Relaxed point defects in Ca4Bi2O (I4/mmm)

Each is one defect in a periodic cell, named by the atoms that it adds and removes. Nearby atoms may have rearranged, and its site needn't be the most stable one. Unless it was free, the lattice is the bulk crystal's, which may come from another functional.

One O vacancy (Bi14Ca28O6, charge +2), loosely relaxed in r2SCAN+rVV10:
48
Lattice="9.4293 -4.7146 0 2.3573 7.072 -8.2161 2.3573 7.072 8.2161" pbc="T T T"
Bi 9.478 4.665 -5.948
Bi 4.663 4.765 -5.949
Ca 7.027 2.356 -5.501
Ca 7.111 7.078 -5.499
Ca 11.781 2.359 -5.268
Ca 9.424 0.036 -2.718
Ca 4.726 4.714 -2.688
Ca 9.428 4.715 -2.686
Ca 4.73 9.387 -2.722
Bi 2.305 2.307 -2.269
Bi 7.064 2.365 -2.314
Bi 7.088 7.064 -2.311
Bi 11.843 7.121 -2.267
Bi 2.361 7.071 -2.205
Ca 9.426 -2.176 0.001
Ca 2.537 0.013 -0.002
O 4.75 -0.005 -0.001
Ca 7.068 0.032 -0.003
O 9.429 0.031 -0.008
Ca 4.741 2.383 -0.002
Ca 9.407 2.367 -0.002
Ca 2.379 4.732 -0.001
O 4.719 4.707 -0.004
Ca 7.074 4.712 -0.002
O 9.429 4.719 -0.004
Ca 11.768 4.696 -0.002
Ca 9.408 7.043 -0.002
Ca 4.74 7.059 0
O 4.718 9.394 0.002
Ca 7.079 9.394 -0.004
O 9.396 9.431 -0.007
Ca 11.611 9.415 -0.002
Ca 4.719 11.602 -0.006
Bi 11.785 2.357 2.207
Bi 2.304 2.308 2.261
Bi 7.06 2.363 2.31
Bi 7.085 7.066 2.304
Bi 11.843 7.121 2.264
Ca 9.418 0.044 2.717
Ca 4.719 4.713 2.68
Ca 9.421 4.713 2.683
Ca 4.721 9.39 2.713
Ca 2.362 7.069 5.246
Ca 7.04 2.35 5.491
Ca 7.121 7.071 5.493
Bi 9.483 4.66 5.943
Bi 4.669 4.76 5.943
Ca 7.074 4.713 8.213

One O vacancy (Bi14Ca28O6, charge +1, atomic moments summing to 0.2 μB), relaxed in r2SCAN+rVV10:
48
Lattice="9.4293 -4.7146 0 2.3573 7.072 -8.2161 2.3573 7.072 8.2161" pbc="T T T"
Bi 4.688 4.742 -5.923
Bi 9.455 4.686 -5.926
Ca 7.05 2.357 -5.51
Ca 7.09 7.074 -5.513
Ca 2.356 7.072 -5.319
Ca 9.431 0.018 -2.707
Ca 4.721 4.71 -2.688
Ca 9.431 4.714 -2.686
Ca 4.726 9.407 -2.71
Bi 2.334 2.331 -2.294
Bi 7.072 2.359 -2.313
Bi 2.361 7.07 -2.252
Bi 7.08 7.066 -2.316
Bi 11.818 7.092 -2.292
Ca 9.429 -2.238 -0.003
Ca 2.473 0.008 -0.005
O 4.731 -0.001 -0.001
Ca 7.065 0.015 -0.003
O 9.428 0.015 -0.007
Ca 4.729 2.374 -0.003
Ca 9.417 2.362 -0.002
Ca 2.373 4.726 -0.003
O 4.718 4.709 -0.002
Ca 7.074 4.713 -0.003
O 9.429 4.717 -0.005
Ca 11.775 4.701 -0.003
Ca 4.73 7.065 -0.003
Ca 9.418 7.053 -0.002
O 4.719 9.411 0.001
Ca 7.082 9.412 -0.003
O 9.416 9.428 -0.006
Ca 11.674 9.419 -0.001
Ca 4.718 11.665 -0.003
Bi 2.356 7.071 2.246
Bi 2.329 2.336 2.286
Bi 7.066 2.361 2.311
Bi 7.075 7.068 2.308
Bi 11.813 7.095 2.287
Ca 9.422 0.02 2.704
Ca 4.715 4.713 2.682
Ca 9.425 4.717 2.684
Ca 4.717 9.41 2.701
Ca 2.36 7.071 5.313
Ca 7.058 2.351 5.507
Ca 7.098 7.071 5.505
Bi 4.692 4.742 5.92
Bi 9.459 4.685 5.917
Ca 7.073 4.713 8.212

One Bi vacancy (Bi13Ca28O7, charge +3), relaxed in r2SCAN+rVV10:
48
Lattice="9.4293 -4.7146 0 2.3573 7.072 -8.2161 2.3573 7.072 8.2161" pbc="T T T"
Ca 7.074 4.712 -8.177
O 2.359 7.069 -8.055
Bi 4.693 4.717 -5.869
Bi 9.454 4.708 -5.868
Ca 2.361 7.067 -5.689
Ca 7.079 2.347 -5.515
Ca 7.062 7.082 -5.509
Ca 4.892 4.532 -2.668
Ca 9.258 4.887 -2.663
Ca 9.282 -0.197 -2.637
Ca 4.867 9.623 -2.644
Bi 7.187 2.311 -2.328
Bi 2.368 2.382 -2.297
Bi 11.781 7.04 -2.295
Bi 6.964 7.114 -2.329
O 4.692 4.74 -0.251
O 9.476 0.021 -0.231
O 9.452 4.692 -0.25
O 4.668 9.406 -0.236
Ca 9.42 -2.378 0.013
Ca 2.379 0.015 0.019
O 4.738 0.005 -0.015
Ca 7.076 -0.025 0.017
Ca 4.747 2.34 0.009
Ca 9.345 2.352 0.029
Ca 2.366 4.604 0.041
Ca 7.068 4.715 -0.012
Ca 11.775 4.823 0.041
Ca 4.796 7.079 0.023
Ca 9.394 7.086 0.01
O 9.409 9.418 -0.01
Ca 11.769 9.408 0.02
Ca 7.07 9.452 0.015
Ca 4.728 11.801 0.01
Bi 11.784 2.356 2.134
Bi 7.082 2.37 2.31
Bi 7.059 7.059 2.311
Bi 2.361 2.372 2.351
Bi 11.785 7.055 2.35
Ca 9.41 -0.024 2.801
Ca 4.743 4.712 2.813
Ca 9.393 4.718 2.813
Ca 4.728 9.453 2.802
Ca 2.364 7.069 5.425
Ca 7.044 2.36 5.555
Ca 7.114 7.063 5.558
Bi 9.406 4.625 5.949
Bi 4.747 4.795 5.949

One Bi vacancy (Bi13Ca28O7, charge +1), relaxed in r2SCAN+rVV10:
48
Lattice="9.4293 -4.7146 0 2.3573 7.072 -8.2161 2.3573 7.072 8.2161" pbc="T T T"
Ca 7.074 4.713 -8.186
O 2.358 7.071 -8.112
Bi 4.694 4.707 -5.87
Bi 9.449 4.725 -5.879
Ca 7.073 2.348 -5.536
Ca 2.357 7.069 -5.502
Ca 7.072 7.081 -5.528
Ca 9.391 4.766 -2.654
Ca 9.381 -0.058 -2.636
Ca 4.76 4.654 -2.65
Ca 4.767 9.483 -2.633
Bi 7.108 2.34 -2.33
Bi 2.356 2.353 -2.301
Bi 7.047 7.086 -2.336
Bi 11.789 7.07 -2.303
O 9.448 0.012 -0.171
O 4.701 4.726 -0.197
O 9.443 4.704 -0.17
O 4.699 9.415 -0.175
Ca 9.429 -2.366 0.02
Ca 2.358 0.003 0.032
O 4.721 0.003 0.018
Ca 7.077 -0.004 0.001
Ca 4.722 2.355 -0.008
Ca 9.429 2.359 -0.038
Ca 2.359 4.701 -0.028
Ca 7.073 4.715 -0.034
Ca 11.786 4.727 -0.027
Ca 4.714 7.071 -0.042
Ca 9.418 7.075 0.002
Ca 7.069 9.432 0.005
O 9.424 9.425 0.048
Ca 11.788 9.421 0.031
Ca 4.715 11.791 0.019
Bi 11.784 2.354 2.246
Bi 2.362 2.384 2.334
Bi 7.088 2.374 2.288
Bi 11.783 7.036 2.326
Bi 7.047 7.053 2.296
Ca 9.434 0.007 2.764
Ca 4.717 4.719 2.772
Ca 9.42 4.708 2.762
Ca 4.708 9.42 2.768
Ca 7.07 2.359 5.526
Ca 2.36 7.068 5.504
Ca 7.088 7.062 5.542
Bi 4.728 4.74 5.935
Bi 9.427 4.677 5.929

One Bi vacancy (Bi13Ca28O7, charge +2, atomic moments summing to 0.2 μB), relaxed in r2SCAN+rVV10:
48
Lattice="9.4293 -4.7146 0 2.3573 7.072 -8.2161 2.3573 7.072 8.2161" pbc="T T T"
Ca 7.073 4.712 -8.181
O 2.358 7.067 -8.027
Bi 4.696 4.703 -5.865
Bi 9.449 4.724 -5.869
Ca 2.357 7.068 -5.617
Ca 7.072 2.344 -5.523
Ca 7.07 7.086 -5.517
Ca 4.824 4.593 -2.656
Ca 9.326 4.828 -2.655
Ca 9.329 -0.132 -2.633
Ca 4.819 9.557 -2.634
Bi 7.147 2.327 -2.327
Bi 2.358 2.364 -2.295
Bi 7.005 7.102 -2.33
Bi 11.789 7.062 -2.295
O 9.461 0.014 -0.199
O 4.698 4.731 -0.233
O 9.447 4.701 -0.226
O 4.685 9.414 -0.201
Ca 9.425 -2.373 0.019
Ca 2.368 0.011 0.028
O 4.729 0.005 -0.002
Ca 7.077 -0.013 0.009
Ca 4.737 2.349 -0.001
Ca 9.394 2.357 -0.016
Ca 2.363 4.658 -0.002
Ca 7.073 4.715 -0.026
Ca 11.78 4.769 -0.001
Ca 4.747 7.074 -0.02
Ca 9.405 7.079 0.004
Ca 7.069 9.44 0.01
O 9.417 9.42 0.012
Ca 11.779 9.411 0.029
Ca 4.721 11.796 0.018
Bi 11.784 2.355 2.188
Bi 2.369 2.386 2.342
Bi 7.085 2.375 2.297
Bi 11.777 7.035 2.339
Bi 7.055 7.051 2.3
Ca 9.423 -0.004 2.78
Ca 4.73 4.718 2.795
Ca 9.408 4.711 2.794
Ca 4.716 9.432 2.781
Ca 2.362 7.068 5.435
Ca 7.058 2.363 5.548
Ca 7.1 7.057 5.555
Bi 9.423 4.65 5.945
Bi 4.729 4.771 5.946

One Ca vacancy (Bi14Ca27O7, charge -2), relaxed in r2SCAN+rVV10:
48
Lattice="9.4293 -4.7146 0 2.3573 7.072 -8.2161 2.3573 7.072 8.2161" pbc="T T T"
Bi 4.684 4.726 -5.913
Bi 9.356 4.727 -5.86
Ca 11.769 2.476 -5.673
Ca 7.069 7.072 -5.564
Ca 7.084 2.38 -5.543
Ca 4.701 4.69 -2.682
Ca 9.434 4.724 -2.686
Ca 4.713 9.417 -2.684
Ca 9.44 -0.117 -2.558
Bi 2.423 2.347 -2.364
Bi 7.098 2.344 -2.311
Bi 2.355 7.056 -2.345
Bi 7.075 7.068 -2.308
Bi 11.79 7.083 -2.348
Ca 7.171 -0.153 -0.004
O 4.712 0.001 -0.006
O 9.434 0.142 0.009
Ca 2.252 0.158 -0.006
Ca 4.776 2.328 -0.004
Ca 9.438 2.383 -0.002
Ca 2.261 4.545 -0.006
O 4.71 4.691 -0.004
Ca 7.076 4.732 -0.003
Ca 11.785 4.712 -0.005
O 9.434 4.753 -0.002
Ca 4.66 7.028 -0.004
Ca 9.486 7.115 -0.005
O 4.706 9.391 -0.006
Ca 7.064 9.411 -0.006
O 9.434 9.453 -0.007
Ca 11.875 9.6 -0.003
Ca 4.702 11.759 -0.005
O 4.705 14.001 -0.007
Bi 7.09 2.349 2.304
Bi 2.352 7.06 2.339
Bi 7.066 7.074 2.301
Bi 11.784 7.086 2.336
Bi 2.417 2.352 2.354
Ca 9.43 -0.116 2.535
Ca 4.696 4.693 2.677
Ca 9.426 4.725 2.674
Ca 4.703 9.42 2.678
Ca 7.089 2.376 5.53
Ca 7.067 7.068 5.555
Ca 11.78 2.472 5.671
Bi 4.691 4.721 5.903
Bi 9.367 4.722 5.855
Ca 7.002 4.747 8.211

One interstitial O atom (Bi14Ca28O8, charge -2), relaxed in r2SCAN+rVV10:
50
Lattice="9.4293 -4.7146 0 2.3573 7.072 -8.2161 2.3573 7.072 8.2161" pbc="T T T"
Ca 6.989 4.722 -8.116
O 11.789 2.401 -8.015
Bi 4.621 4.655 -5.867
Bi 9.395 4.696 -5.853
Ca 11.763 2.348 -5.572
Ca 7.033 2.343 -5.545
Ca 7.067 7.075 -5.529
Ca 9.43 -0.426 -2.964
Ca 9.434 4.695 -2.683
Ca 4.717 9.446 -2.681
Ca 4.778 4.668 -2.65
Bi 2.347 6.969 -2.383
Bi 11.802 7.171 -2.379
Bi 7.1 2.262 -2.319
Bi 7.074 7.071 -2.323
Bi 2.557 2.305 -2.125
O 9.466 4.697 -0.299
O 4.682 9.445 -0.298
Ca 9.45 2.302 -0.086
Ca 11.788 4.712 -0.15
Ca 4.725 7.07 -0.056
Ca 9.417 7.075 -0.051
Ca 4.693 11.84 -0.087
Ca 2.38 4.66 -0.046
O 4.786 4.701 -0.014
Ca 7.15 4.708 0.029
Ca 6.998 9.44 0.025
O 9.363 9.438 -0.015
Ca 11.771 9.478 -0.05
Ca 9.43 -2.36 0.104
Ca 2.354 0.016 0.07
Ca 7.078 -0.011 0.071
Ca 4.805 2.343 0.102
O 9.429 -0.048 0.201
O 4.715 -0.001 0.285
Bi 2.394 6.935 2.102
Bi 11.752 7.201 2.105
Bi 7.166 2.418 2.347
Bi 7.064 7.08 2.277
Bi 2.391 2.375 2.361
Ca 9.449 0.015 2.64
Ca 4.746 4.736 2.665
Ca 9.88 4.694 2.984
Ca 4.277 9.447 2.98
O 11.788 4.717 4.139
Ca 11.804 2.784 5.246
Ca 7.079 7.066 5.432
Ca 7.022 2.394 5.562
Bi 4.701 4.801 5.899
Bi 9.237 4.77 6.093

One interstitial Bi atom (Bi15Ca28O7, charge +1), loosely relaxed in r2SCAN+rVV10:
50
Lattice="9.4293 -4.7146 0 2.3573 7.072 -8.2161 2.3573 7.072 8.2161" pbc="T T T"
Ca 7.021 4.737 -8.198
Bi 9.411 4.698 -5.902
Bi 4.795 4.907 -5.9
Ca 7.005 2.443 -5.532
Ca 7.076 7.123 -5.529
Ca 11.814 2.449 -5.427
Ca 9.441 4.691 -2.677
Ca 4.699 9.428 -2.74
Ca 9.31 0.105 -2.602
Ca 4.748 4.793 -2.648
Bi 2.458 2.366 -2.317
Bi 7.041 2.399 -2.312
Bi 7.087 7.064 -2.305
Bi 11.799 2.406 -2.242
Bi 11.756 6.996 -2.221
O 9.388 -0.011 -0.208
Ca 9.393 -2.353 -0.068
Ca 2.33 4.678 -0.08
Ca 7.12 9.416 -0.137
Ca 2.343 0.035 -0.041
O 4.69 0.031 -0.011
Ca 7.035 -0.016 -0.017
Ca 9.399 2.343 0.024
Ca 4.734 2.364 0.005
O 4.716 4.714 -0.047
Ca 7.073 4.705 -0.017
Ca 9.434 7.048 0.042
O 9.408 9.43 0.02
Ca 11.745 9.479 -0.031
Ca 4.72 11.808 0.047
Ca 4.713 7.059 0.061
O 9.443 4.691 0.154
Ca 11.829 4.695 0.168
O 4.791 9.439 0.193
Bi 11.642 1.97 2.313
Bi 7.033 2.309 2.311
Bi 2.317 2.387 2.269
Bi 7.121 6.982 2.305
Bi 11.739 7.384 2.326
Ca 5.441 9.502 2.53
Ca 9.187 4.641 2.733
Ca 4.723 4.658 2.707
Ca 9.281 -0.108 2.81
Bi 12.176 4.647 3.557
Ca 7.079 2.342 5.535
Ca 7.08 7.033 5.539
Ca 11.666 2.221 5.641
Bi 4.68 4.708 5.898
Bi 9.284 4.711 5.97
O 11.773 2.366 8.046

One interstitial Bi atom (Bi15Ca28O7, charge +3), relaxed in r2SCAN+rVV10:
50
Lattice="9.4293 -4.7146 0 2.3573 7.072 -8.2161 2.3573 7.072 8.2161" pbc="T T T"
Ca 7.085 4.701 -8.167
O 11.75 2.327 -7.977
Bi 4.671 4.529 -5.854
Bi 9.42 4.681 -5.884
Ca 11.418 2.307 -5.644
Ca 7.443 7.085 -5.642
Ca 7.102 2.275 -5.543
Bi 4.705 7.024 -4.063
Ca 9.403 -0.135 -2.728
Ca 9.423 4.677 -2.674
Ca 4.696 4.259 -2.546
Ca 4.705 9.816 -2.544
Bi 7.134 2.25 -2.319
Bi 11.658 2.292 -2.317
Bi 7.217 7.086 -2.341
Bi 11.72 7.124 -2.315
Bi 2.306 2.218 -2.225
O 4.716 4.647 -0.217
O 4.704 9.437 -0.203
O 9.425 4.688 -0.148
Ca 4.706 7.043 -0.125
Ca 7.113 -0.043 -0.038
Ca 9.399 2.328 0.027
Ca 2.347 4.678 -0.027
Ca 7.07 4.679 -0.039
Ca 11.773 4.698 -0.034
Ca 9.446 7.042 0.025
Ca 7.062 9.404 -0.032
Ca 11.735 9.416 -0.035
Ca 9.404 -2.403 0.051
Ca 2.359 -0.026 0.146
O 9.444 -0.038 0.083
Ca 4.746 2.298 0.071
O 9.406 9.414 0.087
Ca 4.675 11.8 0.072
O 4.744 -0.024 0.249
Bi 2.372 7.023 2.241
Bi 7.037 7.061 2.239
Bi 7.118 2.434 2.303
Bi 11.736 6.96 2.302
Bi 2.384 2.491 2.372
Ca 9.38 0.023 2.676
Ca 9.419 4.693 2.74
Ca 4.774 4.777 2.814
Ca 4.639 9.309 2.798
Ca 11.765 2.324 5.439
Ca 7.088 7.044 5.429
Ca 7.11 2.444 5.49
Bi 9.428 4.688 5.928
Bi 4.76 4.785 5.994

One interstitial Bi atom (Bi15Ca28O7, charge -1), loosely relaxed in r2SCAN+rVV10:
50
Lattice="9.4293 -4.7146 0 2.3573 7.072 -8.2161 2.3573 7.072 8.2161" pbc="T T T"
Bi 4.578 4.747 -5.947
Bi 9.394 4.848 -5.928
Bi 9.39 1.419 -5.668
Ca 7.026 7.033 -5.546
Ca 6.7 2.57 -5.322
Ca 2.642 7.328 -5.346
Ca 9.412 -0.028 -2.878
Ca 9.381 4.699 -2.697
Ca 4.754 9.469 -2.669
Ca 4.698 4.69 -2.624
Bi 2.378 2.344 -2.258
Bi 7.018 2.31 -2.254
Bi 2.359 6.956 -2.302
Bi 7.048 7.017 -2.347
Bi 11.773 7.041 -2.334
O 9.398 4.636 -0.324
O 4.734 9.371 -0.312
O 9.368 9.427 -0.318
Ca 11.774 4.537 -0.217
Ca 11.759 9.545 -0.21
Ca 9.417 -2.362 -0.055
Ca 2.293 -0.054 -0.082
O 4.667 -0.038 -0.095
Ca 9.399 2.305 -0.055
O 4.717 4.691 -0.08
Ca 7.094 4.704 -0.081
Ca 7.051 9.398 -0.124
Ca 7.046 -0.035 -0.024
Ca 4.693 2.324 -0.016
Ca 2.336 4.689 -0.02
Ca 4.719 7.04 -0.044
Ca 9.38 11.752 -0.044
O 9.407 -0.027 0.085
Ca 9.614 7.033 0.18
Ca 4.484 11.762 0.19
Bi 6.955 2.276 2.268
Bi 2.422 2.386 2.27
Bi 2.348 6.89 2.286
Bi 7.161 6.979 2.271
Bi 11.767 5.602 2.541
Ca 9.408 -0.027 2.618
Ca 4.714 4.692 2.66
Ca 9.091 4.396 2.881
Ca 5.023 9.153 2.886
Ca 6.993 2.26 5.545
Ca 2.365 7.027 5.519
Ca 7.051 7.033 5.592
Bi 4.706 4.707 5.861
Bi 9.399 4.766 5.923
O 11.778 2.377 7.899

One interstitial Bi atom (Bi15Ca28O7, charge +2, atomic moments summing to 0.6 μB), relaxed in r2SCAN+rVV10:
50
Lattice="9.4293 -4.7146 0 2.3573 7.072 -8.2161 2.3573 7.072 8.2161" pbc="T T T"
Ca 7.04 4.722 -8.207
Bi 9.432 4.693 -5.945
Bi 4.785 4.849 -5.904
Ca 7.009 2.431 -5.534
Ca 7.072 7.094 -5.515
Ca 2.412 7.168 -5.433
Ca 4.713 9.431 -2.772
Ca 9.426 4.7 -2.742
Ca 4.746 4.799 -2.664
Ca 9.371 0.263 -2.564
Bi 2.477 2.373 -2.32
Bi 7.033 2.415 -2.316
Bi 7.082 7.075 -2.305
Bi 11.806 2.436 -2.24
Bi 11.751 6.975 -2.226
O 9.409 0.011 -0.202
Ca 9.418 -2.354 -0.1
O 4.705 0.01 -0.075
Ca 2.345 4.698 -0.066
Ca 7.113 9.415 -0.087
Ca 2.358 0.01 -0.033
Ca 7.051 -0.009 -0.028
Ca 4.738 2.356 0.009
Ca 9.394 2.367 0.044
O 4.705 4.72 -0.047
Ca 7.046 4.72 -0.04
Ca 4.72 7.073 0.04
Ca 9.421 7.054 0.037
O 9.427 9.424 0.018
Ca 11.765 9.457 -0.04
Ca 4.738 11.78 0.059
O 9.415 4.7 0.214
Ca 11.803 4.704 0.155
O 4.756 9.435 0.232
Bi 7.026 2.285 2.304
Bi 2.335 2.387 2.252
Bi 2.272 6.778 2.326
Bi 7.088 7.029 2.307
Bi 11.779 7.334 2.332
Ca 9.097 4.662 2.634
Ca 5.267 9.489 2.569
Ca 4.74 4.659 2.707
Ca 9.327 -0.102 2.791
Bi 11.988 4.681 3.792
Ca 7.07 2.307 5.521
Ca 7.087 7.041 5.535
Ca 2.297 6.798 5.671
Bi 4.723 4.674 5.9
Bi 9.335 4.694 5.913
O 2.357 7.059 8.043

One interstitial Ca atom (Bi14Ca29O7, charge +2), relaxed in r2SCAN+rVV10:
50
Lattice="9.4293 -4.7146 0 2.3573 7.072 -8.2161 2.3573 7.072 8.2161" pbc="T T T"
Bi 9.444 4.717 -6
Bi 4.786 4.784 -5.954
Ca 7.063 2.39 -5.569
Ca 2.398 7.124 -5.51
Ca 7.071 7.075 -5.513
Ca 9.424 4.712 -2.803
Ca 4.739 9.425 -2.8
Ca 4.716 4.773 -2.722
Ca 9.451 0.386 -2.551
Bi 2.402 2.381 -2.384
Bi 7.044 2.429 -2.358
Bi 11.755 6.971 -2.283
Bi 7.079 7.066 -2.337
Bi 2.404 7.169 -2.286
O 4.718 0.001 -0.222
O 9.426 0.046 -0.167
Ca 9.431 -2.355 -0.121
Ca 2.376 -0.008 -0.073
Ca 7.062 0.012 -0.075
Ca 4.704 2.355 -0.068
O 4.693 4.721 -0.065
Ca 7.024 4.723 -0.093
Ca 7.127 9.413 -0.098
O 9.455 9.414 -0.059
Ca 9.406 2.394 0.043
Ca 2.356 4.731 -0.037
Ca 4.724 7.079 -0.009
Ca 9.429 7.055 -0.005
Ca 11.793 9.412 -0.035
Ca 4.744 11.748 0.039
Ca 11.789 4.709 0.072
O 4.759 9.424 0.146
O 9.389 4.714 0.151
Bi 2.344 2.357 2.217
Bi 6.999 2.286 2.262
Bi 2.338 6.994 2.323
Bi 7.072 7.069 2.271
Bi 11.813 7.153 2.321
Ca 9.049 4.679 2.517
Ca 5.094 9.448 2.509
Ca 4.718 4.681 2.65
Ca 9.383 -0.046 2.711
Ca 11.782 4.715 4.066
Ca 7.082 2.288 5.493
Ca 7.079 7.071 5.511
Ca 2.351 6.69 5.666
Bi 9.386 4.684 5.833
Bi 4.753 4.64 5.859
Ca 7.085 4.713 8.148
O 2.368 7.03 8.058

O in place of one Bi atom (Bi13Ca28O8, charge +1), relaxed in r2SCAN+rVV10:
49
Lattice="9.4293 -4.7146 0 2.3573 7.072 -8.2161 2.3573 7.072 8.2161" pbc="T T T"
Ca 7.075 4.713 -8.175
O 2.361 7.07 -8.141
Bi 4.668 4.704 -5.887
Bi 9.479 4.723 -5.893
Ca 2.36 7.067 -5.706
Ca 7.075 2.318 -5.584
Ca 7.072 7.108 -5.579
Ca 9.299 -0.164 -2.677
Ca 4.869 4.553 -2.693
Ca 9.287 4.867 -2.692
Ca 4.855 9.585 -2.678
Bi 7.153 2.314 -2.369
Bi 7.002 7.107 -2.371
Bi 2.376 2.375 -2.313
Bi 11.783 7.043 -2.309
O 2.357 7.065 -0.979
O 9.445 0.01 -0.271
O 4.717 4.715 -0.294
O 9.43 4.709 -0.299
O 4.704 9.412 -0.275
Ca 9.587 2.362 -0.164
Ca 11.783 4.534 -0.152
Ca 4.556 7.062 -0.16
Ca 2.364 4.887 -0.146
Ca 9.461 -2.32 -0.003
Ca 2.379 0.002 0.006
Ca 7.093 0.041 0.002
Ca 4.691 2.384 -0.005
Ca 7.074 4.713 -0.044
Ca 9.455 7.042 -0.006
Ca 7.057 9.383 -0.001
Ca 11.771 9.421 0.007
Ca 4.689 11.741 -0.005
O 4.728 0.016 0.079
O 9.422 9.411 0.086
Bi 2.346 2.404 2.311
Bi 7.104 2.396 2.257
Bi 7.043 7.033 2.26
Bi 11.801 7.018 2.306
Bi 11.785 2.359 2.413
Ca 9.469 0.052 2.773
Ca 9.444 4.662 2.786
Ca 4.7 4.766 2.785
Ca 4.675 9.373 2.774
Ca 7.055 2.349 5.491
Ca 7.108 7.073 5.492
Ca 2.363 7.069 5.583
Bi 9.388 4.663 5.948
Bi 4.77 4.755 5.947

O in place of one Ca atom (Bi14Ca27O8, charge -2), loosely relaxed in r2SCAN+rVV10:
49
Lattice="9.4293 -4.7146 0 2.3573 7.072 -8.2161 2.3573 7.072 8.2161" pbc="T T T"
Bi 4.793 4.667 -5.918
Bi 9.424 4.826 -5.856
Ca 7.068 7.081 -5.477
Ca 7.193 2.416 -5.395
Ca 4.724 4.769 -2.697
Ca 4.745 9.436 -2.654
Ca 9.509 4.729 -2.633
Ca 9.502 0.003 -2.522
Bi 2.389 7.038 -2.326
Bi 7.121 7.066 -2.309
Bi 11.848 7.087 -2.262
Bi 7.108 2.346 -2.247
Bi 2.405 2.388 -2.247
O 9.414 9.517 -0.347
O 9.465 4.708 -0.184
O 4.785 9.433 -0.154
Ca 11.829 4.644 -0.067
Ca 7.14 9.448 -0.075
Ca 4.732 -2.335 -0.014
O 4.718 0.038 -0.048
Ca 4.744 2.391 0.025
Ca 9.478 2.38 0.007
Ca 2.419 4.755 0.049
O 4.782 4.755 0.022
Ca 7.144 4.764 -0.037
Ca 4.768 7.097 -0.03
Ca 2.328 0.009 0.114
Ca 7.097 0 0.056
O 9.479 0.012 0.085
Ca 9.604 7.149 0.134
Ca 11.83 9.515 0.076
Ca 4.733 11.807 0.096
Ca 9.468 -2.399 0.165
O 10.917 8.279 1.615
Bi 2.455 2.437 2.347
Bi 7.086 2.363 2.316
Bi 7.17 7.066 2.329
Bi 2.428 7.18 2.374
Bi 11.788 6.48 2.541
Ca 9.477 0.013 2.719
Ca 4.769 4.758 2.704
Ca 4.997 9.367 2.79
Ca 9.309 4.594 2.859
Ca 7.116 2.372 5.591
Ca 2.392 7.105 5.633
Ca 7.086 7.091 5.648
Bi 4.733 4.768 5.896
Bi 9.489 4.777 5.972
O 2.384 7.075 7.967

O in place of one Ca atom (Bi14Ca27O8, charge -4), loosely relaxed in r2SCAN+rVV10:
49
Lattice="9.4293 -4.7146 0 2.3573 7.072 -8.2161 2.3573 7.072 8.2161" pbc="T T T"
Ca 11.084 1.783 -6.044
Bi 4.797 4.594 -5.892
Bi 9.501 4.839 -5.874
Ca 7.049 6.992 -5.571
Ca 7.423 2.298 -5.394
Ca 4.769 4.657 -2.701
Ca 9.503 -0.059 -2.556
Ca 9.558 4.78 -2.599
Ca 4.732 9.46 -2.629
Bi 2.378 6.996 -2.433
Bi 7.103 6.992 -2.366
Bi 11.822 7.066 -2.383
Bi 2.431 2.275 -2.226
Bi 7.13 2.326 -2.247
O 9.316 9.486 -0.496
Ca 11.779 9.552 -0.39
O 4.775 9.18 -0.331
O 9.525 4.714 -0.109
Ca 7.193 4.751 -0.051
Ca 4.754 6.99 -0.097
Ca 7.007 9.507 -0.103
O 4.728 -0.055 0.017
Ca 7.105 -0.04 0.02
O 9.492 -0.001 0.009
Ca 4.733 2.288 0.027
Ca 9.563 2.374 -0.045
O 4.788 4.647 -0.049
Ca 2.428 4.659 -0.004
Ca 12.01 4.815 0.005
Ca 9.428 11.736 -0.04
Ca 9.474 -2.361 0.087
Ca 2.208 -0.197 0.07
Ca 9.759 7.251 0.223
O 11.249 8.683 1.426
Bi 7.114 2.335 2.25
Bi 2.408 2.31 2.321
Bi 2.448 6.971 2.276
Bi 7.18 7.057 2.269
Ca 4.777 4.69 2.63
Ca 9.51 0.015 2.675
Ca 9.389 4.563 2.711
Bi 11.83 6.249 2.79
Ca 4.933 9.311 2.818
Ca 6.97 2.304 5.478
Ca 2.427 7.002 5.608
Ca 7.079 7.047 5.572
Bi 4.756 4.753 5.798
Bi 9.449 4.837 5.844
O 11.732 2.482 8.117

O in place of one Ca atom (Bi14Ca27O8, charge -3, atomic moments summing to 0.6 μB), loosely relaxed in r2SCAN+rVV10:
49
Lattice="9.4293 -4.7146 0 2.3573 7.072 -8.2161 2.3573 7.072 8.2161" pbc="T T T"
Ca 11.245 1.885 -5.933
Bi 4.788 4.633 -5.911
Bi 9.48 4.817 -5.913
Ca 7.045 7.023 -5.556
Ca 7.341 2.346 -5.488
Ca 4.755 4.668 -2.726
Ca 9.532 4.762 -2.636
Ca 4.756 9.48 -2.599
Ca 9.487 -0.041 -2.546
Bi 2.381 7.001 -2.433
Bi 11.81 7.068 -2.352
Bi 2.407 2.293 -2.286
Bi 7.121 2.317 -2.288
Bi 7.115 7.015 -2.345
O 9.374 9.461 -0.365
Ca 11.808 9.474 -0.275
O 4.782 9.191 -0.238
O 9.398 -4.599 -0.057
Ca 9.547 2.376 -0.054
Ca 7.167 4.723 -0.066
O 9.512 4.712 -0.13
Ca 4.76 6.986 -0.093
Ca 7.025 9.519 -0.086
O 4.722 -0.044 -0.02
Ca 7.098 -0.02 0.003
O 9.481 0.004 -0.036
Ca 4.712 2.29 -0.004
O 4.774 4.648 -0.046
Ca 2.417 4.673 -0.013
Ca 11.98 4.78 -0.038
Ca 9.475 -2.363 0.059
Ca 2.237 -0.186 0.051
Ca 9.686 7.178 0.177
O 11.356 8.544 1.583
Bi 7.093 2.322 2.247
Bi 2.393 2.323 2.314
Bi 2.427 7.031 2.295
Bi 7.184 7.045 2.262
Ca 4.767 4.682 2.632
Ca 9.498 0.007 2.678
Ca 9.344 4.548 2.727
Bi 11.801 6.349 2.682
Ca 4.931 9.346 2.679
Ca 7.02 2.303 5.528
Ca 7.085 7.046 5.541
Ca 2.42 6.963 5.64
Bi 4.784 4.731 5.803
Bi 9.467 4.762 5.878
Ca 7.091 4.684 8.165
